Relaxed structures from a DFT study of Cu on Ge's site at the 30° Shockley partial in Ge (Fd-3m)

They can include metastable forms and reference structures, such as a clean host or a free molecule. Learned potentials proposed many of the starting structures, and made any amorphous part.

The defect in the dipole's cell (CuGe575), relaxed in r2SCAN:
576
Lattice="21.4749 -19.7064 0.976 20.3655 19.7064 -0.8394 0 0 16.0607" pbc="T T T"
Ge 12.513 9.422 -0.328
Ge 28.772 10.247 -0.29
Ge 17.223 6.144 -0.16
Ge 26.492 6.961 -0.197
Ge 26.471 9.411 -0.204
Ge 14.853 10.233 -0.21
Ge 14.879 12.703 -0.187
Ge 21.942 2.86 -0.05
Ge 17.278 3.684 -0.09
Ge 24.245 3.683 -0.082
Ge 24.186 6.138 -0.139
Ge 19.545 6.957 -0.134
Ge 19.524 9.417 -0.15
Ge 21.844 10.234 -0.149
Ge 21.851 12.693 -0.119
Ge 17.218 13.516 -0.125
Ge 24.167 13.513 -0.149
Ge 24.205 15.971 -0.08
Ge 17.28 15.978 -0.047
Ge 19.618 16.807 -0.027
Ge 19.749 -0.417 0.092
Ge 15.199 0.403 0.077
Ge 22.048 0.403 0.069
Ge 19.894 -2.873 0.199
Ge 12.934 -0.43 0.156
Ge 12.971 -2.903 0.288
Ge 26.891 -2.862 0.278
Ge 29.337 -6.942 0.442
Ge 10.748 -6.305 0.456
Ge 10.741 -3.898 0.457
Ge 31.69 -3.633 0.507
Ge 8.411 -7.026 0.578
Ge 31.677 -6.114 0.563
Ge 6.141 -2.895 0.697
Ge 34.044 -2.854 0.896
Ge 6.203 -0.409 0.873
Ge 3.946 0.431 0.971
Ge 41.283 -0.425 1.101
Ge 38.992 0.412 1.157
Ge 4.23 2.889 1.2
Ge 34.239 -0.397 1.329
Ge 6.599 3.69 1.281
Ge 6.646 6.158 1.372
Ge 34.548 3.753 1.477
Ge 34.577 6.193 1.527
Ge 8.995 6.942 1.586
Ge 32.243 2.976 1.686
Ge 29.956 6.988 1.65
Ge 29.943 9.432 1.682
Ge 11.351 10.26 1.659
Ge 9.599 -0.654 1.793
Ge 11.433 2.81 1.757
Ge 13.753 3.669 1.837
Ge 27.714 3.664 1.82
Ge 13.71 6.136 1.753
Ge 27.666 6.128 1.786
Ge 16.039 6.956 1.832
Ge 16.028 9.421 1.811
Ge 25.312 10.227 1.812
Ge 25.313 12.678 1.839
Ge 18.457 2.861 1.942
Ge 25.411 2.864 1.93
Ge 20.769 3.679 1.945
Ge 20.711 6.136 1.884
Ge 23.024 6.954 1.869
Ge 23 9.41 1.855
Ge 18.356 10.236 1.855
Ge 18.374 12.699 1.886
Ge 20.699 13.518 1.898
Ge 30.041 -0.408 1.96
Ge 20.753 15.978 1.974
Ge 23.074 16.809 1.951
Ge 16.286 -0.421 2.138
Ge 23.23 -0.42 2.082
Ge 11.748 0.382 2.136
Ge 18.586 0.405 2.097
Ge 25.515 0.41 2.057
Ge 18.753 -16.822 2.182
Ge 21.077 -15.988 2.164
Ge 21.134 -13.529 2.245
Ge 21.073 -3.692 2.217
Ge 16.424 -2.879 2.229
Ge 23.385 -2.874 2.224
Ge 16.518 -12.696 2.299
Ge 23.461 -12.708 2.264
Ge 16.524 -10.244 2.329
Ge 23.482 -10.246 2.3
Ge 18.835 -9.424 2.292
Ge 18.815 -6.968 2.282
Ge 25.803 -6.966 2.333
Ge 14.173 -6.172 2.345
Ge 21.128 -6.149 2.274
Ge 14.13 -3.715 2.293
Ge 28.091 -3.676 2.332
Ge 32.201 0.618 2.327
Ge 11.894 -9.472 2.447
Ge 25.811 -9.43 2.351
Ge 28.131 -6.141 2.42
Ge 9.582 -3.011 2.431
Ge 30.416 -2.819 2.421
Ge 30.493 -10.277 2.521
Ge 11.882 -7.03 2.474
Ge 32.849 -6.966 2.598
Ge 7.255 -6.219 2.604
Ge 7.277 -3.779 2.651
Ge 35.195 -6.172 2.791
Ge 7.577 0.377 2.799
Ge 35.248 -3.704 2.878
Ge 37.611 -2.901 2.948
Ge 2.828 -0.424 2.969
Ge 0.542 0.417 3.028
Ge 37.882 -0.44 3.161
Ge 35.619 0.393 3.249
Ge 7.798 2.825 3.271
Ge 35.69 2.878 3.432
Ge 10.173 6.082 3.631
Ge 33.425 7.002 3.555
Ge 10.17 3.585 3.689
Ge 31.092 3.87 3.664
Ge 31.088 6.278 3.675
Ge 12.51 6.935 3.736
Ge 12.515 9.418 3.695
Ge 28.789 10.23 3.72
Ge 28.861 2.875 3.841
Ge 26.507 6.956 3.804
Ge 26.478 9.411 3.803
Ge 14.852 10.236 3.808
Ge 14.875 12.708 3.836
Ge 14.948 2.853 3.89
Ge 17.271 3.676 3.929
Ge 24.249 3.685 3.933
Ge 17.216 6.138 3.857
Ge 24.196 6.14 3.874
Ge 19.538 6.955 3.882
Ge 19.523 9.415 3.864
Ge 21.843 10.235 3.865
Ge 21.858 12.695 3.894
Ge 17.214 13.516 3.898
Ge 24.176 13.518 3.862
Ge 24.225 15.977 3.929
Ge 28.902 0.402 3.979
Ge 21.947 2.861 3.964
Ge 17.272 15.978 3.982
Ge 19.607 16.807 3.997
Ge 19.784 -0.416 4.101
Ge 26.634 -0.416 4.097
Ge 15.077 0.4 4.128
Ge 22.077 0.405 4.082
Ge 22.214 -16.817 4.166
Ge 17.626 -15.985 4.214
Ge 24.555 -15.986 4.192
Ge 17.597 -3.697 4.238
Ge 19.9 -2.872 4.214
Ge 12.767 -0.457 4.235
Ge 17.667 -13.527 4.287
Ge 24.618 -13.524 4.276
Ge 19.983 -12.704 4.262
Ge 26.957 -12.712 4.345
Ge 19.994 -10.244 4.297
Ge 15.366 -9.428 4.346
Ge 22.314 -9.426 4.304
Ge 15.347 -6.976 4.341
Ge 22.297 -6.967 4.292
Ge 17.653 -6.153 4.291
Ge 24.618 -6.153 4.324
Ge 24.565 -3.694 4.258
Ge 12.973 -2.906 4.31
Ge 26.88 -2.865 4.301
Ge 13.067 -10.272 4.425
Ge 26.986 -10.242 4.373
Ge 29.326 -9.429 4.499
Ge 29.336 -6.945 4.454
Ge 10.702 -6.178 4.479
Ge 10.684 -3.714 4.489
Ge 31.682 -3.6 4.497
Ge 8.407 -7.027 4.592
Ge 31.676 -6.094 4.556
Ge 6.185 -2.925 4.703
Ge 6.399 -0.457 4.82
Ge 34.076 -2.862 4.878
Ge 4.096 0.409 4.935
Ge 32.294 0.625 4.901
Ge 34.44 -0.425 5.234
Ge 41.228 -0.426 5.16
Ge 38.942 0.414 5.229
Ge 4.252 2.879 5.204
Ge 6.613 3.682 5.277
Ge 6.655 6.153 5.377
Ge 34.578 3.769 5.46
Ge 34.589 6.207 5.538
Ge 32.283 2.98 5.574
Ge 9.001 6.943 5.597
Ge 29.951 7.015 5.72
Ge 29.942 9.451 5.726
Ge 11.345 10.276 5.67
Ge 11.401 2.793 5.787
Ge 27.705 3.701 5.848
Ge 13.699 6.123 5.776
Ge 27.658 6.155 5.813
Ge 16.032 6.947 5.849
Ge 16.026 9.413 5.825
Ge 25.311 10.226 5.82
Ge 30.254 -0.369 5.92
Ge 25.411 2.867 5.949
Ge 13.735 3.651 5.859
Ge 20.714 6.138 5.896
Ge 23.026 6.956 5.88
Ge 23 9.41 5.867
Ge 18.357 10.23 5.87
Ge 18.38 12.692 5.899
Ge 25.307 12.676 5.856
Ge 20.705 13.516 5.91
Ge 18.462 2.862 5.956
Ge 20.772 3.68 5.958
Ge 20.764 15.976 5.982
Ge 23.087 16.809 5.958
Ge 16.326 -0.422 6.11
Ge 23.223 -0.417 6.119
Ge 18.617 0.407 6.089
Ge 25.512 0.411 6.099
Ge 18.75 -16.818 6.208
Ge 21.074 -15.984 6.188
Ge 21.072 -3.69 6.236
Ge 16.431 -2.879 6.238
Ge 23.383 -2.872 6.246
Ge 21.133 -13.524 6.264
Ge 16.529 -12.687 6.309
Ge 23.459 -12.7 6.283
Ge 16.528 -10.236 6.344
Ge 23.484 -10.237 6.316
Ge 18.839 -9.419 6.31
Ge 18.816 -6.964 6.303
Ge 25.811 -6.954 6.348
Ge 21.129 -6.147 6.294
Ge 14.138 -3.715 6.315
Ge 28.106 -3.655 6.35
Ge 11.574 0.356 6.259
Ge 11.898 -9.468 6.437
Ge 25.815 -9.421 6.369
Ge 11.888 -7.03 6.439
Ge 14.181 -6.17 6.354
Ge 28.143 -6.127 6.431
Ge 30.442 -2.798 6.425
Ge 30.493 -10.277 6.536
Ge 32.834 -6.942 6.611
Ge 7.249 -6.226 6.625
Ge 9.55 -3.001 6.58
Ge 7.255 -3.789 6.699
Ge 35.183 -6.162 6.812
Ge 35.224 -3.692 6.906
Ge 2.898 -0.422 6.929
Ge 7.39 0.415 6.924
Ge 37.585 -2.89 6.97
Ge 0.612 0.419 7
Ge 37.751 -0.419 7.22
Ge 9.527 -0.648 7.256
Ge 35.453 0.445 7.324
Ge 7.762 2.848 7.306
Ge 35.653 2.913 7.457
Ge 33.432 7.009 7.569
Ge 10.151 3.593 7.712
Ge 31.153 3.706 7.662
Ge 10.164 6.089 7.651
Ge 31.136 6.166 7.679
Ge 12.51 9.429 7.706
Ge 28.774 10.25 7.741
Ge 12.502 6.942 7.751
Ge 26.49 6.976 7.82
Ge 26.469 9.421 7.817
Ge 14.852 10.234 7.819
Ge 14.879 12.703 7.843
Ge 29.069 0.448 7.949
Ge 14.963 2.852 7.902
Ge 28.865 2.895 7.851
Ge 17.278 3.684 7.942
Ge 24.244 3.686 7.948
Ge 17.223 6.144 7.872
Ge 24.188 6.142 7.89
Ge 19.545 6.957 7.897
Ge 19.525 9.417 7.881
Ge 21.845 10.234 7.881
Ge 21.852 12.694 7.912
Ge 17.218 13.515 7.905
Ge 24.168 13.512 7.881
Ge 21.943 2.861 7.98
Ge 17.282 15.978 7.984
Ge 24.206 15.97 7.951
Ge 19.62 16.808 8.003
Ge 19.76 -0.415 8.132
Ge 26.765 -0.401 8.076
Ge 15.197 0.403 8.11
Ge 22.065 0.405 8.115
Ge 22.232 -16.815 8.175
Ge 17.611 -15.984 8.235
Ge 24.57 -15.986 8.197
Ge 19.901 -2.87 8.234
Ge 12.932 -0.431 8.188
Ge 17.662 -13.524 8.305
Ge 24.626 -13.524 8.285
Ge 19.98 -12.702 8.28
Ge 19.998 -10.242 8.314
Ge 22.318 -9.421 8.321
Ge 22.307 -6.96 8.308
Ge 17.647 -6.148 8.31
Ge 24.63 -6.142 8.341
Ge 17.595 -3.691 8.257
Ge 24.581 -3.68 8.274
Ge 12.971 -2.902 8.319
Ge 26.903 -2.854 8.324
Ge 26.966 -12.716 8.355
Ge 13.053 -10.249 8.441
Ge 26.989 -10.243 8.388
Ge 15.364 -9.429 8.363
Ge 15.339 -6.977 8.36
Ge 29.326 -9.423 8.514
Ge 29.332 -6.937 8.474
Ge 10.749 -6.304 8.486
Ge 10.741 -3.897 8.487
Ge 31.661 -3.574 8.537
Ge 8.411 -7.025 8.608
Ge 31.665 -6.075 8.579
Ge 6.142 -2.896 8.728
Ge 34.045 -2.839 8.909
Ge 6.201 -0.409 8.904
Ge 3.945 0.431 9.003
Ge 41.294 -0.425 9.133
Ge 39.008 0.415 9.192
Ge 4.23 2.89 9.232
Ge 34.284 -0.39 9.332
Ge 6.599 3.692 9.313
Ge 6.647 6.161 9.403
Ge 34.561 3.768 9.507
Ge 34.587 6.206 9.559
Ge 8.995 6.948 9.618
Ge 32.254 3.011 9.716
Ge 29.962 7.005 9.693
Ge 29.947 9.444 9.718
Ge 11.344 10.283 9.685
Ge 9.597 -0.654 9.823
Ge 11.432 2.811 9.787
Ge 27.697 3.738 9.847
Ge 13.71 6.137 9.783
Ge 27.659 6.179 9.812
Ge 16.027 9.423 9.841
Ge 25.314 10.226 9.843
Ge 13.752 3.67 9.867
Ge 20.712 6.137 9.914
Ge 16.039 6.958 9.862
Ge 23.026 6.955 9.9
Ge 23.002 9.41 9.885
Ge 18.357 10.236 9.885
Ge 18.373 12.699 9.917
Ge 25.313 12.677 9.87
Ge 20.699 13.518 9.929
Ge 18.458 2.862 9.973
Ge 25.42 2.873 9.955
Ge 20.771 3.679 9.977
Ge 20.752 15.978 10.005
Ge 23.074 16.807 9.982
Ge 23.291 -0.407 10.118
Ge 30.079 -0.346 10.067
Ge 18.588 0.407 10.129
Ge 25.607 0.421 10.095
Ge 18.76 -16.818 10.215
Ge 21.083 -15.985 10.197
Ge 16.287 -0.421 10.17
Ge 11.745 0.382 10.167
Ge 21.138 -13.525 10.277
Ge 16.528 -12.686 10.33
Ge 23.464 -12.703 10.296
Ge 23.486 -10.239 10.332
Ge 18.843 -9.416 10.324
Ge 18.824 -6.959 10.314
Ge 21.139 -6.139 10.308
Ge 14.131 -3.712 10.324
Ge 21.088 -3.681 10.253
Ge 16.425 -2.877 10.261
Ge 23.407 -2.862 10.267
Ge 32.263 0.647 10.288
Ge 16.531 -10.235 10.36
Ge 25.815 -9.42 10.383
Ge 25.812 -6.954 10.367
Ge 14.176 -6.167 10.377
Ge 28.107 -3.654 10.381
Ge 11.898 -9.463 10.481
Ge 11.884 -7.024 10.506
Ge 28.139 -6.124 10.456
Ge 9.582 -3.012 10.462
Ge 30.421 -2.775 10.483
Ge 30.492 -10.269 10.554
Ge 32.837 -6.93 10.627
Ge 7.256 -6.22 10.636
Ge 7.277 -3.78 10.682
Ge 35.192 -6.165 10.815
Ge 7.575 0.376 10.83
Ge 35.241 -3.701 10.902
Ge 37.607 -2.899 10.973
Ge 2.828 -0.425 11.003
Ge 0.542 0.417 11.064
Ge 37.891 -0.441 11.191
Ge 35.628 0.387 11.28
Ge 7.798 2.825 11.302
Ge 35.689 2.869 11.46
Ge 33.433 7.01 11.587
Ge 10.169 3.586 11.72
Ge 31.105 3.877 11.71
Ge 10.174 6.084 11.66
Ge 31.103 6.282 11.713
Ge 12.513 9.426 11.718
Ge 28.847 2.958 11.842
Ge 12.509 6.94 11.762
Ge 26.506 6.964 11.846
Ge 26.478 9.415 11.84
Ge 14.85 10.241 11.837
Ge 28.79 10.232 11.756
Ge 14.948 2.854 11.919
Ge 17.216 6.139 11.887
Ge 24.198 6.139 11.904
Ge 19.539 6.955 11.913
Ge 19.523 9.416 11.895
Ge 21.844 10.234 11.896
Ge 14.87 12.714 11.865
Ge 21.858 12.695 11.924
Ge 17.21 13.517 11.928
Ge 24.177 13.514 11.894
Ge 21.953 2.863 11.993
Ge 17.271 3.677 11.958
Ge 24.256 3.684 11.965
Ge 17.265 15.979 12.011
Ge 24.225 15.974 11.96
Ge 19.602 16.807 12.027
Ge 19.798 -0.413 12.124
Ge 22.097 0.407 12.104
Ge 29.044 0.548 12.125
Ge 22.216 -16.816 12.199
Ge 17.624 -15.986 12.245
Ge 24.556 -15.984 12.224
Ge 19.904 -2.869 12.244
Ge 26.761 -0.364 12.163
Ge 15.074 0.4 12.157
Ge 17.669 -13.527 12.319
Ge 24.62 -13.521 12.307
Ge 19.985 -12.7 12.294
Ge 20 -10.239 12.329
Ge 22.322 -9.415 12.336
Ge 22.312 -6.953 12.325
Ge 17.655 -6.15 12.322
Ge 17.6 -3.695 12.268
Ge 24.607 -3.664 12.3
Ge 12.972 -2.905 12.341
Ge 12.765 -0.456 12.265
Ge 26.959 -12.707 12.376
Ge 26.991 -10.234 12.405
Ge 15.37 -9.424 12.378
Ge 15.35 -6.973 12.372
Ge 24.638 -6.129 12.36
Ge 26.936 -2.821 12.366
Ge 13.072 -10.266 12.457
Ge 29.328 -9.416 12.533
Ge 29.344 -6.927 12.493
Ge 10.701 -6.177 12.511
Ge 10.684 -3.713 12.52
Ge 8.407 -7.026 12.625
Ge 31.674 -6.056 12.599
Ge 31.664 -3.547 12.596
Ge 6.185 -2.926 12.734
Ge 32.191 0.476 12.812
Ge 34.081 -2.864 12.905
Ge 6.398 -0.458 12.851
Ge 4.096 0.409 12.967
Ge 34.403 -0.424 13.24
Ge 41.22 -0.426 13.195
Ge 4.252 2.879 13.235
Ge 38.93 0.412 13.267
Ge 6.613 3.682 13.307
Ge 6.656 6.153 13.407
Ge 34.537 3.719 13.482
Ge 32.246 2.851 13.593
Ge 34.57 6.17 13.567
Ge 9.001 6.943 13.627
Ge 11.346 10.274 13.697
Ge 11.401 2.793 13.817
Ge 13.699 6.125 13.802
Ge 29.953 7.005 13.756
Ge 29.943 9.444 13.759
Ge 13.735 3.652 13.887
Ge 27.711 3.701 13.892
Ge 20.714 6.137 13.926
Ge 27.658 6.153 13.855
Ge 16.032 6.949 13.878
Ge 23.027 6.954 13.91
Ge 16.025 9.416 13.854
Ge 23 9.409 13.899
Ge 18.356 10.23 13.899
Ge 25.312 10.223 13.858
Ge 18.377 12.693 13.928
Ge 25.307 12.673 13.891
Ge 20.704 13.516 13.94
Cu 30.269 -0.33 13.954
Ge 18.463 2.863 13.984
Ge 25.417 2.865 13.981
Ge 20.774 3.68 13.988
Ge 20.76 15.976 14.012
Ge 23.085 16.808 13.988
Ge 16.326 -0.422 14.134
Ge 23.232 -0.415 14.142
Ge 18.616 0.407 14.109
Ge 25.525 0.407 14.129
Ge 18.746 -16.819 14.239
Ge 21.072 -15.982 14.219
Ge 21.135 -13.521 14.295
Ge 16.513 -12.708 14.34
Ge 23.463 -12.693 14.313
Ge 23.493 -10.226 14.347
Ge 18.833 -9.427 14.34
Ge 18.813 -6.969 14.332
Ge 21.127 -6.148 14.324
Ge 14.137 -3.716 14.344
Ge 21.074 -3.69 14.265
Ge 16.429 -2.879 14.266
Ge 23.386 -2.869 14.275
Ge 11.574 0.357 14.289
Ge 16.52 -10.251 14.374
Ge 25.826 -9.402 14.399
Ge 25.836 -6.927 14.382
Ge 14.18 -6.172 14.384
Ge 28.216 -3.577 14.402
Ge 11.897 -9.47 14.468
Ge 11.887 -7.032 14.47
Ge 28.173 -6.074 14.469
Ge 30.494 -10.276 14.565
Ge 32.835 -6.946 14.638
Ge 9.549 -3.001 14.611
Ge 30.562 -2.607 14.574
Ge 7.248 -6.226 14.657
Ge 7.254 -3.788 14.73
Ge 35.181 -6.16 14.845
Ge 35.221 -3.69 14.937
Ge 37.58 -2.892 15.002
Ge 2.896 -0.423 14.96
Ge 0.608 0.418 15.032
Ge 7.391 0.414 14.954
Ge 9.528 -0.648 15.286
Ge 37.715 -0.42 15.252
Ge 7.762 2.848 15.335
Ge 35.399 0.434 15.353
Ge 35.635 2.899 15.484
Ge 33.418 6.985 15.596
Ge 10.152 3.592 15.742
Ge 31.133 3.637 15.677
Ge 10.165 6.087 15.68
Ge 31.128 6.116 15.706
Ge 29.019 0.294 15.849
Ge 12.504 6.938 15.779
Ge 28.858 2.784 15.868
Ge 14.963 2.853 15.931
Ge 26.712 -0.409 16.148
Ge 22.23 -16.816 16.205
Ge 24.568 -15.987 16.226
Ge 17.596 -15.993 16.264
Ge 17.654 -13.533 16.336
Ge 24.625 -13.524 16.314
Ge 19.974 -12.708 16.31
Ge 19.994 -10.248 16.343
Ge 22.301 -6.968 16.336
Ge 17.641 -6.154 16.338
Ge 17.589 -3.696 16.284
Ge 24.575 -3.693 16.299
Ge 26.965 -12.718 16.384
Ge 26.99 -10.245 16.416
Ge 15.356 -9.441 16.392
Ge 22.314 -9.426 16.35
Ge 15.334 -6.986 16.389
Ge 24.623 -6.15 16.368
Ge 13.046 -10.267 16.47
Ge 29.326 -9.428 16.544
